Relaxed structures: Im-3m Na(110) on Pm-3m TbHg(110)

6 cells of Na(110) on 4 of TbHg(110), with [1-1-1] along [001]; the film is strained by +2.0% and +2.0% in the plane and −1.4% along its normal. The learned potential PET-MAD placed the film on the substrate, for up to three pairs of terminations. DFT then relaxed up to 6 Å on each side of the interface, with the rest of the substrate held and the rest of the film rigid, and the same atoms of each slab alone.

The interface (Hg20Na24Tb20), relaxed in r2SCAN+rVV10:
64
Lattice="7.3893 0 0 0 10.45 0 0 0 35.84" pbc="T T F"
Hg 1.842 2.604 6.908
Hg 5.536 2.604 6.908
Tb 3.691 5.214 6.934
Tb 7.386 5.214 6.934
Hg 1.842 7.829 6.908
Hg 5.536 7.829 6.908
Tb 3.691 10.439 6.934
Tb 7.386 10.439 6.934
Tb 0.003 2.602 9.538
Tb 3.697 2.602 9.538
Hg 1.845 5.221 9.511
Hg 5.54 5.221 9.511
Tb 0.003 7.827 9.538
Tb 3.697 7.827 9.538
Hg 1.845 10.446 9.511
Hg 5.54 10.446 9.511
Tb 0 0 12.146
Tb 3.695 0 12.146
Hg 1.847 2.612 12.146
Hg 5.542 2.612 12.146
Tb 0 5.225 12.146
Tb 3.695 5.225 12.146
Hg 1.847 7.838 12.146
Hg 5.542 7.838 12.146
Hg 1.845 0.006 14.712
Hg 5.535 0.006 14.712
Hg 1.847 5.239 14.714
Hg 5.546 5.239 14.714
Tb 0.001 2.62 14.813
Tb 3.695 2.624 14.814
Tb 3.693 7.844 14.791
Tb 7.388 7.848 14.791
Tb 3.661 0.024 17.301
Tb 7.356 0.025 17.301
Tb 0.024 5.231 17.305
Tb 3.719 5.232 17.305
Hg 1.842 7.852 17.329
Hg 5.539 7.852 17.329
Hg 1.847 2.632 17.413
Hg 5.539 2.632 17.412
Na 3.684 7.889 19.959
Na 7.378 7.888 19.959
Na 1.561 1.037 20.307
Na 5.255 1.042 20.305
Na 2.085 4.354 20.334
Na 5.779 4.352 20.333
Na 1.114 6.225 23.137
Na 4.809 6.224 23.136
Na 2.563 9.644 23.117
Na 6.257 9.647 23.114
Na 3.677 2.708 23.218
Na 7.372 2.71 23.218
Na 1.233 0.983 26.082
Na 4.927 0.983 26.082
Na 2.464 4.466 26.082
Na 6.159 4.466 26.082
Na 0.001 7.949 26.082
Na 3.696 7.949 26.082
Na 0.001 2.728 28.996
Na 3.696 2.728 28.996
Na 1.233 6.211 28.996
Na 4.928 6.211 28.996
Na 2.464 9.695 28.996
Na 6.159 9.695 28.996

The strained slab of Im-3m Na(110) alone (Na24), relaxed in r2SCAN+rVV10:
24
Lattice="7.3893 0 0 0 10.45 0 0 0 22.4" pbc="T T F"
Na 1.225 0.995 6.909
Na 4.92 0.993 6.902
Na 2.459 4.479 6.905
Na 6.157 4.478 6.912
Na 3.691 7.963 6.913
Na 7.386 7.963 6.904
Na 3.693 2.739 9.689
Na 7.388 2.741 9.695
Na 1.223 6.226 9.688
Na 4.918 6.222 9.694
Na 2.455 9.709 9.694
Na 6.151 9.706 9.689
Na 1.227 1.005 12.642
Na 4.921 1.005 12.642
Na 2.458 4.489 12.642
Na 6.153 4.489 12.642
Na 3.69 7.972 12.642
Na 7.385 7.972 12.642
Na 3.69 2.751 15.555
Na 7.385 2.751 15.555
Na 1.227 6.234 15.555
Na 4.922 6.234 15.555
Na 2.458 9.718 15.555
Na 6.153 9.718 15.555
